Relaxed structures from a DFT study of these cases:
- a Ge dangling bond (backed by two Si and one Ge) with added H near the interface of SiO2 on relaxed Si0.25Ge0.75(001)
- a Ge dangling bond (backed by two Si and one Ge) near the interface of SiO2 on relaxed Si0.25Ge0.75(001)

They can include metastable forms and reference structures, such as a clean host or a free molecule. Learned potentials proposed many of the starting structures, and made any amorphous part.

A periodic cell (Ge70H5O72Si66, charge -1), relaxed in r2SCAN:
213
Lattice="11.2212 0 0 0 11.2212 0 0.0683 0.5976 30.4881" pbc="T T T"
O 10.579 5.553 0.085
O 11.141 0.326 0.34
O 5.371 9.3 0.448
O 3.573 11.13 0.42
Ge 6.68 1.178 0.499
Ge 1.678 7.424 0.484
Si 4.8 4.823 0.711
Si 6.682 6.386 0.719
Si 0.976 1.49 0.816
Si 10.088 10.381 0.823
Si 9.639 4.494 0.889
Si 5.881 8.373 1.711
Si 2.77 0.378 1.812
Ge 5.677 2.942 1.924
Ge 2.911 5.814 1.872
Ge 8.348 0.191 2.032
Ge 0.102 8.651 1.953
Ge 11.057 3.043 2.109
Ge 8.318 5.759 2.314
Ge 4.176 1.611 3.318
Ge 1.46 4.411 3.341
Ge 4.304 7.266 3.283
Ge 7.046 9.82 3.314
Ge 1.589 10.03 3.305
Ge 9.875 7.274 3.418
Ge 9.716 1.6 3.519
Ge 7.021 4.2 3.581
Ge 0.049 0.141 4.743
Ge 5.589 0.095 4.676
Si 2.905 8.618 4.739
Si 2.842 3.014 4.758
Ge 5.562 5.732 4.788
Ge 0.049 5.802 4.791
Si 8.482 8.614 4.811
Si 8.444 2.951 4.985
Ge 1.445 1.605 6.135
Ge 7.064 7.162 6.119
Si 4.225 9.981 6.13
Ge 7.004 1.492 6.179
Si 4.146 4.39 6.194
Si 9.87 4.389 6.204
Ge 1.522 7.195 6.156
Si 9.862 9.982 6.156
Ge 2.843 0.151 7.548
Ge 5.576 2.958 7.525
Ge 0.026 8.579 7.531
Ge 5.672 8.64 7.481
Ge 0.061 3.016 7.579
Ge 8.453 5.765 7.578
Ge 8.49 11.367 7.568
Ge 2.985 5.905 7.666
Ge 4.202 1.586 9.006
Ge 9.858 1.601 8.984
Ge 7.049 4.301 8.969
Ge 1.5 4.416 8.962
Ge 9.834 7.196 9.002
Ge 1.404 9.981 8.986
Ge 7.079 9.978 8.969
Ge 4.477 7.47 9.256
H 5.426 8.439 10.307
Si 2.827 2.998 10.385
Si 8.47 2.962 10.377
Ge 5.641 5.679 10.411
Ge 11.218 5.718 10.381
Si 2.757 8.626 10.425
Si 8.427 8.586 10.38
Ge 5.638 11.376 10.381
Ge 11.226 11.385 10.411
Si 4.253 9.933 11.722
Si 9.797 9.952 11.736
Ge 1.47 1.6 11.795
Ge 7.071 1.595 11.78
Si 4.205 4.333 11.776
Si 9.824 4.321 11.773
Ge 1.407 7.149 11.764
Ge 7.035 7.166 11.764
Ge 8.44 5.724 13.143
Ge 11.163 8.543 13.106
Ge 2.936 11.379 13.133
Ge 5.652 3.038 13.175
Ge 11.243 2.996 13.206
Ge 2.823 5.717 13.192
Ge 5.587 8.555 13.18
Ge 8.47 11.357 13.177
Ge 1.401 9.963 14.404
Ge 4.334 1.599 14.592
Ge 9.838 1.591 14.624
Ge 9.832 7.08 14.57
Ge 4.139 7.183 14.633
Ge 7.073 9.907 14.578
Ge 1.448 4.337 14.716
Ge 7.005 4.458 14.674
Si 8.501 8.522 15.936
Si 2.659 8.591 15.91
Ge 0.082 11.338 15.945
Si 2.878 2.872 16.05
Si 8.425 3.012 15.979
Ge 5.752 11.356 16.004
Ge 11.25 5.811 16.138
Ge 5.563 5.912 16.139
Ge 3.761 10.362 17.035
Si 2.032 0.857 17.125
Si 10.311 9.503 17.106
Si 7.215 1.544 17.333
Si 0.838 7.83 17.254
Si 4.265 4.294 17.384
Si 7.053 7.384 17.429
Ge 9.901 4.202 17.48
H 10.912 3.161 17.985
O 8.422 0.901 18.287
O 7.733 6.278 18.405
Si 5.551 2.664 18.535
O 3.311 5.076 18.524
O 6.482 8.545 18.468
H 3.948 10.005 18.508
O 9.898 9.934 18.652
O 1.855 0.809 18.792
O 1.033 7.706 18.909
O 4.369 1.606 18.981
Si 8.885 5.499 19.222
Si 9.014 11.079 19.37
Si 2.932 1.584 19.72
O 0.899 5.219 19.672
Si 2.389 4.623 19.776
O 9.948 6.608 19.776
O 2.285 3.041 19.881
O 6.226 3.168 19.926
Si 0.329 6.708 19.969
Si 6.658 9.16 19.956
O 7.715 10.376 20.047
O 9.975 0.616 20.46
O 8.163 4.827 20.524
O 5.22 9.699 20.512
Si 6.716 4.264 20.985
O 5.588 5.425 21.041
O 7.153 8.006 21.005
O 3.195 0.981 21.183
O 2.985 5.125 21.184
O 3.977 7.511 21.273
O 0.666 7.169 21.479
Si 4.232 5.976 21.709
Si 4.428 8.99 21.744
Si 10.562 11.464 21.932
O 3.134 9.821 22.218
O 10.049 9.951 22.157
O 0.951 11.443 22.185
O 6.852 3.505 22.394
Si 2.561 11.338 22.376
Si 6.944 7.983 22.613
O 5.544 8.772 22.93
O 9.914 1.244 23.019
Si 0.513 6.912 23.061
O 6.908 6.465 23.156
O 4.243 5.833 23.322
O 11.023 5.497 23.378
O 8.156 8.665 23.388
Si 9.672 9.149 23.495
O 10.771 8.012 23.729
O 3.093 0.651 23.811
O 1.943 6.996 23.792
Si 6.573 3.053 23.912
O 5.187 2.245 24.059
O 7.715 1.995 24.343
Si 9.328 1.96 24.341
O 9.834 3.471 24.336
Si 3.217 6.302 24.487
Si 10.139 5.004 24.64
Si 7.182 5.925 24.664
O 6.588 4.418 24.808
O 8.784 5.861 24.845
O 9.677 10.097 24.766
Si 4.082 1.386 24.868
O 2.795 5.004 25.337
O 3.928 7.386 25.447
O 9.819 1.238 25.707
O 3.186 2.434 25.7
O 6.525 6.994 25.702
O 4.771 11.584 25.935
O 10.986 5.135 26.002
Si 10.235 10.924 25.995
O 0.628 10.797 26.106
Si 3.22 3.878 26.405
Si 5.191 7.595 26.439
O 5.225 9.164 26.859
O 4.663 4.198 27.052
Si 4.519 10.593 27.21
O 9.591 10.303 27.344
O 2.911 10.446 27.363
Si 1.431 11.041 27.5
O 2.193 3.857 27.625
Si 10.738 5.089 27.593
O 1.331 1.393 27.812
O 5.011 6.715 27.785
O 9.232 5.592 27.932
O 10.949 3.571 28.16
Si 5.245 5.163 28.209
O 6.809 4.764 28.316
O 0.588 6.114 28.257
Si 1.185 2.881 28.401
O 5.052 11.176 28.641
Si 10.303 9.76 28.694
O 0.643 10.236 28.662
O 10.343 8.163 28.867
Si 8.076 5.439 29.054
Si 0.188 7.09 29.499
O 4.524 4.958 29.639
H 7.432 2.313 29.734
O 7.535 6.839 29.717
O 9.494 10.407 29.924
O 1.576 2.852 29.957
O 8.673 4.481 30.235
Si 5.105 11.347 30.285
H 2.747 9.039 30.425

A periodic cell (Ge70H5O72Si66, charge -1), relaxed in r2SCAN:
213
Lattice="11.2212 0 0 0 11.2212 0 0.0683 0.5976 30.4881" pbc="T T T"
O 10.58 5.554 0.09
O 11.142 0.324 0.342
O 5.377 9.302 0.446
O 3.575 11.129 0.421
Ge 6.68 1.181 0.501
Ge 1.676 7.425 0.485
Si 4.8 4.822 0.711
Si 6.683 6.386 0.718
Si 0.976 1.489 0.814
Si 10.088 10.38 0.824
Si 9.639 4.491 0.886
Si 5.883 8.377 1.711
Si 2.769 0.374 1.81
Ge 5.672 2.941 1.93
Ge 2.912 5.816 1.871
Ge 8.348 0.192 2.032
Ge 0.101 8.649 1.957
Ge 11.053 3.038 2.106
Ge 8.315 5.753 2.311
Ge 4.175 1.598 3.321
Ge 1.456 4.41 3.332
Ge 4.303 7.273 3.279
Ge 7.044 9.824 3.318
Ge 1.59 10.03 3.307
Ge 9.859 7.274 3.416
Ge 9.714 1.601 3.52
Ge 7.017 4.201 3.585
Ge 0.049 0.14 4.74
Si 2.828 2.998 4.745
Si 2.916 8.628 4.744
Ge 5.588 11.31 4.693
Ge 0.028 5.79 4.776
Ge 5.573 5.756 4.787
Si 8.473 8.614 4.818
Si 8.437 2.948 4.987
Ge 1.441 1.597 6.139
Si 4.176 4.358 6.148
Ge 1.473 7.224 6.121
Ge 7.002 1.492 6.191
Si 9.858 4.387 6.207
Ge 7.056 7.18 6.151
Si 4.231 9.975 6.162
Si 9.863 9.982 6.151
Ge 5.589 2.975 7.543
Ge 2.825 5.757 7.538
Ge 2.846 0.16 7.559
Ge 0.027 2.987 7.574
Ge 8.455 5.773 7.585
Ge 0.019 8.597 7.552
Ge 5.628 8.603 7.557
Ge 8.477 11.34 7.563
Ge 4.191 1.622 9.009
Ge 9.835 1.577 8.991
Ge 7.042 4.344 8.994
Ge 1.436 4.37 9.001
Ge 4.195 7.184 8.96
Ge 9.823 7.209 9.015
Ge 1.419 9.985 9.001
Ge 7.059 9.983 8.994
Ge 5.659 0.235 10.369
Si 2.82 3.006 10.41
Si 8.472 2.978 10.383
Ge 11.206 5.739 10.402
Ge 5.599 5.769 10.382
Si 2.791 8.552 10.35
Si 8.419 8.6 10.399
Ge 11.24 11.399 10.428
H 5.463 8.758 10.632
Si 4.507 9.692 11.499
Si 9.807 9.96 11.741
Ge 1.502 1.579 11.833
Ge 7.082 1.627 11.799
Si 9.836 4.314 11.782
Si 4.214 4.368 11.768
Ge 1.426 7.157 11.763
Ge 7.026 7.186 11.787
Ge 3.044 11.267 12.997
Ge 8.438 5.712 13.127
Ge 11.187 8.56 13.108
Ge 0.035 2.992 13.21
Ge 5.643 3.054 13.182
Ge 2.83 5.725 13.203
Ge 8.473 11.361 13.182
Ge 5.613 8.538 13.276
Ge 1.446 9.991 14.374
Ge 4.301 1.57 14.544
Ge 9.833 7.087 14.547
Ge 9.845 1.593 14.627
Ge 7.094 9.925 14.617
Ge 1.453 4.34 14.72
Ge 7.009 4.462 14.676
Ge 4.137 7.171 14.675
Si 8.522 8.525 15.944
Si 2.661 8.606 15.91
Ge 0.1 11.335 15.929
Si 2.889 2.865 16.037
Si 8.431 3.016 15.979
Ge 5.75 11.39 15.997
Ge 11.252 5.825 16.126
Ge 5.573 5.9 16.156
Ge 3.774 10.371 17.031
Si 2.042 0.858 17.117
Si 10.33 9.509 17.106
Si 7.22 1.555 17.337
Si 0.848 7.838 17.253
Si 4.27 4.279 17.384
Si 7.063 7.384 17.432
Ge 9.911 4.211 17.472
H 10.927 3.171 17.971
O 8.429 0.906 18.286
O 7.742 6.283 18.414
Si 5.554 2.659 18.545
O 3.318 5.077 18.517
O 6.489 8.545 18.469
H 3.961 10.015 18.505
O 9.911 9.941 18.651
O 1.86 0.808 18.785
O 1.042 7.701 18.909
O 4.38 1.591 18.989
Si 8.895 5.497 19.222
Si 9.021 11.083 19.367
Si 2.937 1.578 19.716
O 0.908 5.214 19.673
Si 2.399 4.62 19.769
O 9.957 6.603 19.785
O 2.297 3.038 19.871
O 6.217 3.166 19.941
Si 0.339 6.703 19.968
Si 6.664 9.163 19.955
O 7.722 10.378 20.045
O 9.978 0.618 20.463
O 8.171 4.818 20.521
O 5.226 9.7 20.513
Si 6.722 4.265 20.988
O 5.601 5.434 21.045
O 7.158 8.012 21.009
O 3.189 0.981 21.184
O 2.998 5.119 21.178
O 3.978 7.512 21.27
O 0.68 7.163 21.479
Si 4.239 5.978 21.705
Si 4.429 8.99 21.74
Si 10.562 11.462 21.934
O 3.133 9.82 22.216
O 10.05 9.948 22.156
O 0.949 11.442 22.196
O 6.861 3.512 22.401
Si 2.56 11.336 22.377
Si 6.943 7.988 22.615
O 5.54 8.771 22.931
O 9.907 1.237 23.023
Si 0.516 6.907 23.059
O 6.912 6.471 23.162
O 4.242 5.836 23.319
O 11.032 5.488 23.377
O 8.15 8.677 23.395
Si 9.671 9.145 23.492
O 10.761 7.999 23.721
O 3.098 0.647 23.811
O 1.941 6.998 23.801
Si 6.575 3.058 23.916
O 5.189 2.249 24.062
Si 9.329 1.957 24.345
O 9.846 3.464 24.345
O 7.716 2.002 24.354
Si 3.22 6.304 24.485
Si 10.146 5 24.639
Si 7.186 5.927 24.666
O 6.585 4.422 24.814
O 8.788 5.854 24.844
O 9.691 10.087 24.768
Si 4.084 1.386 24.866
O 2.802 5.006 25.337
O 3.935 7.387 25.445
O 9.818 1.231 25.71
O 3.186 2.432 25.7
O 6.533 6.995 25.709
O 4.774 11.585 25.936
O 10.991 5.138 26.002
Si 10.24 10.92 25.996
O 0.633 10.796 26.11
Si 3.222 3.876 26.403
Si 5.195 7.595 26.439
O 5.228 9.163 26.863
O 4.663 4.191 27.056
Si 4.523 10.593 27.21
O 9.594 10.299 27.345
O 2.916 10.447 27.369
Si 1.434 11.04 27.503
O 2.193 3.857 27.623
Si 10.741 5.089 27.591
O 1.333 1.392 27.816
O 5.009 6.713 27.785
O 9.235 5.595 27.931
O 10.949 3.571 28.16
Si 5.245 5.161 28.207
O 6.81 4.764 28.314
O 0.59 6.113 28.261
Si 1.186 2.881 28.399
O 5.057 11.179 28.641
Si 10.306 9.759 28.695
O 0.646 10.234 28.666
O 10.344 8.161 28.87
Si 8.077 5.44 29.05
Si 0.188 7.088 29.501
O 4.527 4.958 29.64
H 7.429 2.322 29.738
O 7.535 6.838 29.716
O 9.496 10.404 29.926
O 1.576 2.854 29.957
O 8.673 4.481 30.231
Si 5.108 11.349 30.283
H 2.745 9.042 30.431

A periodic cell (Ge70H5O72Si66, charge -1), relaxed in r2SCAN:
213
Lattice="11.2212 0 0 0 11.2212 0 0.0683 0.5976 30.4881" pbc="T T T"
O 10.6 5.554 0.088
O 11.152 0.324 0.338
O 5.389 9.311 0.449
O 3.586 11.137 0.431
Ge 6.69 1.189 0.501
Ge 1.692 7.431 0.487
Si 4.82 4.832 0.707
Si 6.702 6.397 0.712
Si 0.984 1.492 0.809
Si 10.096 10.381 0.819
Si 9.653 4.498 0.886
Si 5.904 8.384 1.709
Si 2.776 0.388 1.816
Ge 5.687 2.953 1.93
Ge 2.934 5.823 1.869
Ge 8.359 0.193 2.026
Ge 0.11 8.654 1.954
Ge 11.068 3.043 2.104
Ge 8.331 5.766 2.309
Ge 4.188 1.616 3.324
Ge 1.477 4.416 3.326
Ge 4.331 7.275 3.277
Ge 7.062 9.83 3.322
Ge 1.592 10.038 3.304
Ge 9.88 7.281 3.422
Ge 9.728 1.597 3.51
Ge 7.034 4.215 3.584
Ge 5.598 0.098 4.689
Si 2.933 8.634 4.718
Ge 0.052 0.143 4.75
Si 2.848 3.019 4.757
Ge 0.051 5.789 4.775
Ge 5.601 5.77 4.801
Si 8.493 8.622 4.826
Si 8.458 2.951 4.967
Ge 1.454 1.607 6.134
Ge 1.512 7.233 6.101
Si 4.229 9.979 6.143
Ge 7.014 1.514 6.175
Si 4.199 4.38 6.172
Si 9.876 4.377 6.191
Ge 7.089 7.19 6.17
Si 9.873 9.986 6.178
Ge 2.862 0.169 7.543
Ge 0.086 8.603 7.54
Ge 5.641 8.632 7.54
Ge 8.477 0.161 7.569
Ge 0.044 2.992 7.568
Ge 5.615 2.982 7.558
Ge 2.848 5.791 7.567
Ge 8.507 5.774 7.58
Ge 4.211 1.603 9.008
Ge 9.863 1.583 9
Ge 1.468 4.358 9
Ge 7.07 4.364 8.994
Ge 4.252 7.212 8.986
Ge 9.94 7.177 8.973
Ge 1.465 9.996 9.007
Ge 7.024 10.043 8.978
H 7.331 7.415 9.178
Si 8.193 8.338 10.13
Ge 5.634 0.204 10.41
Si 2.833 2.979 10.397
Si 8.477 2.979 10.38
Ge 0.045 5.734 10.401
Ge 5.6 5.744 10.41
Si 2.866 8.595 10.389
Ge 11.195 11.325 10.438
Si 9.667 9.839 11.613
Ge 1.438 1.587 11.778
Ge 7.096 1.613 11.803
Si 9.827 4.344 11.773
Si 4.194 4.351 11.769
Ge 1.46 7.172 11.768
Ge 6.988 7.158 11.838
Si 4.249 9.972 11.756
Ge 11.136 8.566 13.036
Ge 8.507 11.329 13.136
Ge 2.893 11.383 13.145
Ge 11.234 3.001 13.207
Ge 5.652 3.055 13.166
Ge 2.823 5.717 13.207
Ge 8.42 5.719 13.166
Ge 5.574 8.58 13.221
Ge 1.365 9.946 14.394
Ge 9.842 7.101 14.543
Ge 4.332 1.604 14.576
Ge 9.825 1.585 14.612
Ge 4.124 7.188 14.646
Ge 7.088 9.939 14.575
Ge 1.438 4.34 14.721
Ge 6.993 4.453 14.694
Si 8.505 8.533 15.924
Si 2.639 8.593 15.908
Ge 0.074 11.344 15.94
Si 2.876 2.874 16.044
Si 8.421 3.005 15.981
Ge 5.751 11.367 16
Ge 11.236 5.822 16.128
Ge 5.561 5.925 16.146
Ge 3.755 10.366 17.02
Si 2.029 0.859 17.117
Si 10.306 9.511 17.107
Si 7.213 1.549 17.34
Si 0.825 7.835 17.256
Si 4.263 4.298 17.382
Si 7.059 7.396 17.423
Ge 9.894 4.209 17.473
H 10.913 3.174 17.977
O 8.416 0.904 18.297
O 7.737 6.293 18.405
Si 5.549 2.669 18.537
O 3.304 5.075 18.521
O 6.491 8.56 18.461
H 3.945 10.007 18.492
O 9.893 9.937 18.655
O 1.853 0.808 18.785
O 1.028 7.708 18.91
O 4.365 1.61 18.977
Si 8.885 5.505 19.219
Si 9.013 11.083 19.377
Si 2.928 1.584 19.714
O 0.897 5.22 19.676
Si 2.386 4.621 19.774
O 9.947 6.609 19.785
O 2.277 3.039 19.875
O 6.214 3.171 19.933
Si 0.328 6.709 19.972
Si 6.659 9.166 19.953
O 7.716 10.38 20.06
O 9.977 0.62 20.465
O 8.16 4.828 20.516
O 5.218 9.7 20.505
Si 6.714 4.269 20.984
O 5.591 5.434 21.042
O 7.149 8.007 20.999
O 3.194 0.984 21.179
O 2.989 5.118 21.181
O 3.968 7.513 21.264
O 0.673 7.171 21.481
Si 4.23 5.98 21.704
Si 4.424 8.99 21.735
Si 10.566 11.467 21.935
O 3.132 9.824 22.213
O 10.059 9.951 22.157
O 0.954 11.452 22.191
O 6.859 3.514 22.395
Si 2.563 11.341 22.374
Si 6.941 7.986 22.607
O 5.538 8.769 22.923
O 9.913 1.242 23.025
Si 0.514 6.911 23.061
O 6.915 6.47 23.154
O 4.241 5.844 23.317
O 11.031 5.49 23.373
O 8.149 8.681 23.379
Si 9.67 9.147 23.489
O 10.758 8.001 23.724
O 3.104 0.651 23.808
O 1.94 7.003 23.801
Si 6.578 3.061 23.911
O 5.195 2.248 24.055
O 7.722 2.009 24.349
Si 9.334 1.96 24.348
O 9.857 3.465 24.354
Si 3.221 6.313 24.487
Si 10.15 5.004 24.64
Si 7.188 5.93 24.661
O 6.585 4.426 24.807
O 8.79 5.855 24.841
O 9.681 10.09 24.765
Si 4.09 1.39 24.864
O 2.809 5.015 25.34
O 3.937 7.398 25.441
O 9.818 1.23 25.712
O 3.195 2.441 25.693
O 6.535 7.002 25.7
O 4.781 11.592 25.935
O 11 5.154 25.998
Si 10.239 10.917 25.993
O 0.633 10.793 26.101
Si 3.233 3.883 26.402
Si 5.199 7.603 26.435
O 5.235 9.171 26.86
O 4.676 4.198 27.053
Si 4.528 10.599 27.21
O 9.598 10.292 27.341
O 2.919 10.451 27.357
Si 1.437 11.043 27.492
O 2.205 3.86 27.622
Si 10.755 5.099 27.588
O 1.335 1.396 27.799
O 5.016 6.719 27.779
O 9.249 5.604 27.928
O 10.96 3.578 28.15
Si 5.258 5.169 28.204
O 6.824 4.777 28.308
O 0.607 6.118 28.259
Si 1.193 2.883 28.391
O 5.055 11.183 28.643
Si 10.315 9.759 28.692
O 0.652 10.24 28.659
O 10.36 8.162 28.872
Si 8.091 5.45 29.047
Si 0.207 7.091 29.502
O 4.542 4.964 29.636
H 7.441 2.328 29.738
O 7.553 6.851 29.71
O 1.584 2.849 29.947
O 9.503 10.407 29.92
O 8.685 4.491 30.23
Si 5.115 11.357 30.286
H 2.756 9.052 30.429

A periodic cell (Ge70H5O72Si66, net moment 1 μB), relaxed in r2SCAN:
213
Lattice="11.2212 0 0 0 11.2212 0 0.0683 0.5976 30.4881" pbc="T T T"
O 10.594 5.562 0.099
O 11.15 0.328 0.349
O 3.587 11.136 0.437
Ge 6.688 1.18 0.494
Ge 1.687 7.429 0.472
O 5.379 9.305 0.453
Si 4.81 4.827 0.708
Si 6.696 6.389 0.719
Si 0.983 1.496 0.811
Si 10.095 10.383 0.819
Si 9.649 4.5 0.888
Si 5.894 8.378 1.708
Si 2.776 0.388 1.816
Ge 5.687 2.945 1.918
Ge 2.919 5.821 1.863
Ge 0.115 8.653 1.945
Ge 8.356 0.196 2.026
Ge 11.063 3.045 2.109
Ge 8.329 5.762 2.319
Ge 4.187 1.622 3.321
Ge 1.471 4.416 3.331
Ge 4.31 7.271 3.276
Ge 7.057 9.827 3.311
Ge 1.591 10.035 3.304
Ge 9.888 7.282 3.415
Ge 9.722 1.604 3.515
Ge 7.029 4.199 3.578
Ge 0.05 0.144 4.741
Ge 5.601 0.1 4.672
Si 2.922 8.631 4.73
Si 2.842 3.02 4.758
Ge 5.579 5.747 4.777
Ge 0.053 5.793 4.785
Si 8.494 8.622 4.809
Si 8.45 2.95 4.985
Ge 1.449 1.605 6.131
Ge 1.502 7.237 6.136
Ge 7.082 7.165 6.113
Si 4.229 9.995 6.126
Ge 7.012 1.49 6.181
Si 4.192 4.378 6.18
Si 9.872 4.391 6.203
Si 9.864 9.99 6.162
Ge 2.847 0.158 7.545
Ge 5.594 2.949 7.541
Ge 0.024 8.596 7.55
Ge 5.667 8.63 7.465
Ge 0.05 3.002 7.569
Ge 2.866 5.803 7.592
Ge 8.461 5.767 7.577
Ge 8.486 11.363 7.58
Ge 4.206 1.579 9.01
Ge 9.858 1.593 8.995
Ge 7.063 4.304 8.97
Ge 1.462 4.38 9.012
Ge 9.834 7.197 9.004
Ge 1.423 9.988 8.991
Ge 7.064 9.96 8.976
Ge 4.362 7.345 9.109
H 5.321 8.27 10.144
Si 2.837 2.983 10.402
Si 8.472 2.96 10.386
Ge 5.638 5.675 10.404
Ge 11.207 5.732 10.404
Si 2.782 8.621 10.42
Si 8.423 8.578 10.385
Ge 5.63 11.364 10.395
Ge 11.231 11.379 10.42
Si 9.793 9.953 11.739
Ge 1.459 1.603 11.805
Ge 7.076 1.588 11.785
Si 4.197 4.338 11.785
Si 9.818 4.321 11.785
Ge 1.424 7.148 11.771
Ge 7.035 7.153 11.77
Si 4.218 9.963 11.757
Ge 11.166 8.544 13.1
Ge 5.657 3.04 13.171
Ge 11.239 3.001 13.22
Ge 2.82 5.713 13.207
Ge 8.433 5.719 13.156
Ge 5.577 8.558 13.173
Ge 2.91 11.394 13.163
Ge 8.475 11.359 13.185
Ge 1.387 9.961 14.419
Ge 4.337 1.605 14.597
Ge 9.836 1.594 14.636
Ge 9.834 7.081 14.57
Ge 4.137 7.183 14.636
Ge 7.073 9.908 14.573
Ge 1.444 4.336 14.732
Ge 7 4.456 14.686
Si 8.5 8.523 15.933
Si 2.657 8.592 15.914
Si 8.425 3.014 15.989
Ge 0.077 11.342 15.959
Ge 5.753 11.354 16.003
Si 2.88 2.872 16.058
Ge 11.243 5.811 16.145
Ge 5.562 5.915 16.144
Ge 3.763 10.363 17.035
Si 2.035 0.856 17.132
Si 10.305 9.505 17.112
Si 7.215 1.543 17.34
Si 0.834 7.832 17.259
Si 4.265 4.297 17.392
Si 7.054 7.387 17.432
Ge 9.9 4.202 17.494
H 10.919 3.159 17.979
O 8.426 0.897 18.28
O 7.737 6.274 18.396
Si 5.552 2.664 18.546
O 3.307 5.085 18.518
O 6.486 8.548 18.464
H 3.962 10.004 18.504
O 9.888 9.928 18.654
O 1.86 0.802 18.794
O 1.032 7.711 18.909
O 4.368 1.606 18.983
Si 8.884 5.506 19.232
Si 9.01 11.08 19.377
Si 2.93 1.587 19.726
O 0.897 5.226 19.664
Si 2.386 4.627 19.772
O 9.949 6.617 19.771
O 2.279 3.044 19.855
O 6.237 3.172 19.925
Si 0.33 6.713 19.974
Si 6.653 9.162 19.957
O 7.704 10.383 20.044
O 9.973 0.616 20.46
O 8.162 4.837 20.529
O 5.21 9.695 20.502
Si 6.715 4.269 20.993
O 5.584 5.426 21.037
O 7.15 8.008 21.002
O 3.19 0.997 21.191
O 2.985 5.119 21.18
O 3.967 7.51 21.267
O 0.67 7.17 21.481
Si 4.228 5.977 21.709
Si 4.419 8.989 21.738
Si 10.559 11.465 21.936
O 3.127 9.826 22.207
O 10.05 9.95 22.155
O 0.948 11.451 22.185
O 6.85 3.508 22.398
Si 2.557 11.342 22.38
Si 6.939 7.987 22.612
O 5.536 8.773 22.922
O 9.904 1.242 23.02
Si 0.512 6.912 23.065
O 6.907 6.469 23.154
O 4.238 5.836 23.32
O 11.029 5.493 23.376
O 8.148 8.678 23.385
Si 9.668 9.149 23.492
O 10.76 8.006 23.725
O 3.094 0.647 23.815
O 1.941 7.002 23.798
Si 6.571 3.057 23.917
O 5.185 2.248 24.061
Si 9.326 1.96 24.345
O 9.841 3.468 24.34
O 7.714 2.002 24.351
Si 3.217 6.308 24.489
Si 10.142 5.002 24.637
Si 7.184 5.928 24.662
O 6.583 4.424 24.81
O 8.786 5.858 24.841
O 9.682 10.094 24.766
Si 4.081 1.387 24.869
O 2.801 5.01 25.341
O 3.934 7.391 25.446
O 9.818 1.236 25.709
O 3.184 2.435 25.701
O 6.532 6.998 25.703
O 4.772 11.588 25.939
O 10.989 5.139 26
Si 10.236 10.924 25.994
O 0.629 10.798 26.11
Si 3.223 3.879 26.403
Si 5.196 7.599 26.437
O 5.23 9.166 26.866
O 4.666 4.193 27.058
Si 4.521 10.593 27.209
O 9.591 10.301 27.344
O 2.914 10.445 27.37
Si 1.433 11.041 27.501
O 2.196 3.861 27.626
Si 10.744 5.089 27.588
O 1.336 1.391 27.822
O 5.016 6.716 27.784
O 9.239 5.596 27.936
O 10.952 3.572 28.162
Si 5.248 5.165 28.205
O 6.812 4.766 28.325
O 0.592 6.113 28.261
Si 1.189 2.883 28.397
O 5.052 11.179 28.645
Si 10.305 9.761 28.691
O 0.645 10.235 28.667
O 10.343 8.164 28.877
Si 8.082 5.441 29.052
Si 0.19 7.091 29.495
O 4.53 4.966 29.642
H 7.444 2.326 29.738
O 7.546 6.842 29.723
O 9.498 10.409 29.926
O 1.58 2.859 29.957
O 8.68 4.488 30.24
Si 5.111 11.349 30.281
H 2.762 9.046 30.431
